Relaxed structures from a DFT study of Cl on O's site in a stack of amorphous SiO2 between Mo(110) electrodes with 1.8 more O per nm²

They can include metastable forms and reference structures, such as a clean host or a free molecule. Learned potentials proposed many of the starting structures, and made any amorphous part.

A periodic cell (Mo80O88Si42), relaxed in HSE06:
210
Lattice="10.3305 0 0 -0.961 10.8722 0 0.6395 -0.0669 28.3016" pbc="T T T"
Mo 0.244 2.462 0.028
Mo 2.975 1.76 0.122
Mo 8.021 3.113 0.069
Mo 5.338 3.787 0.087
Mo 2.778 4.323 0.092
Mo 7.762 5.893 0.127
Mo 5.118 6.468 0.067
Mo 2.467 7.195 0.078
Mo -0.078 7.8 0.1
Mo 7.388 8.569 0.072
Mo -0.437 10.679 0.064
Mo 8.175 0.465 0.153
Mo 2.116 9.876 0.203
Mo 4.4 -0.002 2.16
Mo 9.383 1.392 2.205
Mo 6.741 2.105 2.229
Mo 4.16 2.739 2.242
Mo 1.459 3.436 2.216
Mo 9.154 4.109 2.229
Mo 6.53 4.798 2.217
Mo 3.887 5.476 2.183
Mo 1.227 6.137 2.246
Mo 8.919 6.813 2.198
Mo 6.243 7.525 2.179
Mo 3.639 8.173 2.234
Mo 0.994 8.879 2.228
Mo 8.694 9.535 2.181
Mo 6.035 10.264 2.199
Mo 1.678 0.737 2.265
Mo 8.2 0.384 4.418
Mo 5.574 1.058 4.437
Mo 2.915 1.718 4.427
Mo 7.981 3.093 4.427
Mo 5.317 3.778 4.439
Mo 2.679 4.445 4.429
Mo 7.718 5.814 4.425
Mo 5.065 6.494 4.432
Mo 2.444 7.168 4.424
Mo -0.209 7.856 4.432
Mo 7.476 8.538 4.416
Mo 4.837 9.207 4.411
Mo 2.196 9.893 4.443
Mo -0.459 10.592 4.436
Mo 0.255 2.443 4.462
Mo 0.032 5.151 4.456
Mo 4.376 0.034 6.591
Mo 6.516 4.765 6.636
Mo 3.847 5.482 6.634
Mo 8.896 6.862 6.647
Mo 6.275 7.519 6.577
Mo 1.008 8.88 6.605
Mo 1.684 0.742 6.666
Mo 9.395 1.415 6.698
Mo 6.732 2.075 6.668
Mo 4.086 2.753 6.67
Mo 1.464 3.437 6.654
Mo 9.136 4.133 6.686
Mo 1.226 6.143 6.686
Mo 3.638 8.173 6.655
Mo 8.682 9.567 6.675
Mo 6.056 10.203 6.652
Mo 5.569 0.984 8.693
Mo 2.96 1.64 8.723
Mo 7.699 5.974 8.719
Mo 5.13 6.457 8.696
Mo 4.831 9.262 8.706
Mo 2.168 9.893 8.698
Mo 8.237 0.531 8.804
Mo -0.029 5.106 8.77
Mo -0.238 7.912 8.795
Mo 0.195 2.578 8.866
Mo 7.858 3.019 8.89
Mo 5.226 3.938 8.902
Mo 2.627 4.35 8.906
Mo 2.501 7.278 8.876
Mo 7.366 8.527 8.928
Mo -0.398 10.403 8.856
O 1.858 2.741 9.961
O 9.346 6.302 10.247
O 9.803 0.664 10.338
O 6.506 3.31 10.524
O 4.093 6.945 10.46
O 7.086 8.562 10.829
Si 1.212 8.796 10.775
Si 4.259 5.343 10.87
O 2.691 4.991 11.309
Si 9.788 6.569 11.825
O 0.657 7.656 11.821
O 1.758 9.884 11.867
Si 9.768 0.632 11.983
Si 6.539 3.993 12.004
O 5.284 5.012 12.134
O 8.105 4.504 12.285
Si 7.596 8.635 12.35
O 0.232 5.22 12.364
O 8.909 1.892 12.503
O 8.33 10.072 12.528
O 0.89 0.853 12.59
Si 1.765 4.731 12.611
O 8.566 7.331 12.61
O 1.908 3.18 13.021
O 4.037 9.957 13.038
O 6.709 2.944 13.271
Si 8.352 3.185 13.289
Si 2.444 10.148 13.286
O 6.378 8.678 13.423
Si 1.734 1.702 13.645
O 3.071 0.798 13.81
O 2.374 5.582 13.823
Si 5.126 9.421 14.111
O 1.984 9.082 14.439
O 9.207 3.476 14.631
O 5.524 10.756 14.941
O 0.974 1.928 15.072
O 4.387 8.361 15.087
Si 2.382 5.333 15.414
O 5.398 2.385 15.476
Si 2.852 8.345 15.607
Si 0.092 3.148 15.704
O 3.756 4.545 15.763
O 1.07 4.453 15.865
Si 6.271 1.094 15.962
O 2.36 6.845 15.999
O 7.754 1.557 16.37
Si 4.92 3.634 16.395
O 6.267 4.472 16.814
O 2.746 9.237 16.949
O 9.82 2.698 17.164
O 5.546 0.629 17.333
O 5.231 6.804 17.355
Si 8.709 1.586 17.66
O 4.3 2.992 17.746
Si 6.391 5.716 17.839
O 0.341 9.805 17.754
O 9.376 0.141 17.905
O 7.943 6.172 18.057
Si 1.897 10.002 18.068
O 3.139 0.715 18.209
Si 4.54 1.494 18.276
Si 9.385 10.018 18.697
Si 4.462 6.655 18.811
O 2.899 6.206 18.911
O 8.725 8.552 18.874
O 7.837 1.83 19.035
O 0.178 6.562 19.107
Si 8.916 6.966 19.123
O 5.575 5.514 19.276
O 4.697 8.056 19.537
O 2.255 9.396 19.5
O 5.248 1.577 19.723
Si 1.59 6.271 19.906
Si 6.77 1.155 20.088
O 5.84 10.4 20.108
O 9.813 10.672 20.125
O 8.338 6.649 20.593
O 1.436 4.886 20.727
Si 5.197 9.039 20.698
O 1.94 7.385 21.027
Si 2.329 8.956 21.035
O 6.381 8.306 21.507
O 7.061 1.667 21.585
O 3.836 9.274 21.576
Si -0.184 10.511 21.709
Si 7.356 7.043 21.794
O 1.205 9.709 21.901
Si 1.301 4.341 22.238
O 6.467 5.784 22.211
O 10.303 3.408 22.348
O 8.845 9.758 22.31
O 1.002 1.013 22.522
O 2.549 3.357 22.648
Si 7.398 1.548 23.144
O 8.222 7.417 23.106
O 8.963 1.241 23.345
Si 10.35 2.062 23.264
O 4.91 4.181 23.301
O 1.266 5.558 23.314
Si 5.783 5.484 23.626
Si 8.382 8.932 23.612
O 7.232 2.973 23.844
O 6.486 0.464 23.925
Si 3.583 3.504 23.88
O 4.855 6.683 24.141
O 7.047 9.346 24.424
O 9.646 9.026 24.62
O 4.007 2.22 24.77
O 0.435 2.541 24.759
O 6.869 5.253 24.826
O 4.352 9.098 24.753
Si 1.781 5.619 24.872
Si 5.66 10.06 24.917
O 2.958 4.52 24.965
O 2.46 7.107 25.099
Si 7.239 3.742 25.241
Si 4.036 7.57 25.2
O 0.48 5.059 25.735
O 8.645 3.566 26.036
Si 10.366 3.442 26.093
O 6.035 3.159 26.176
Si 9.748 8.968 26.194
Si 4.513 2.361 26.344
O 5.721 10.437 26.499
O 4.596 7.443 26.762
O 0.892 9.254 26.814
O 9.259 7.556 26.883
O 8.814 10.067 26.992
O 2.465 5.563 27.256
Mo 5.52 9.105 28.161
Mo 6.152 0.857 28.271
Mo 0.78 5.091 28.296
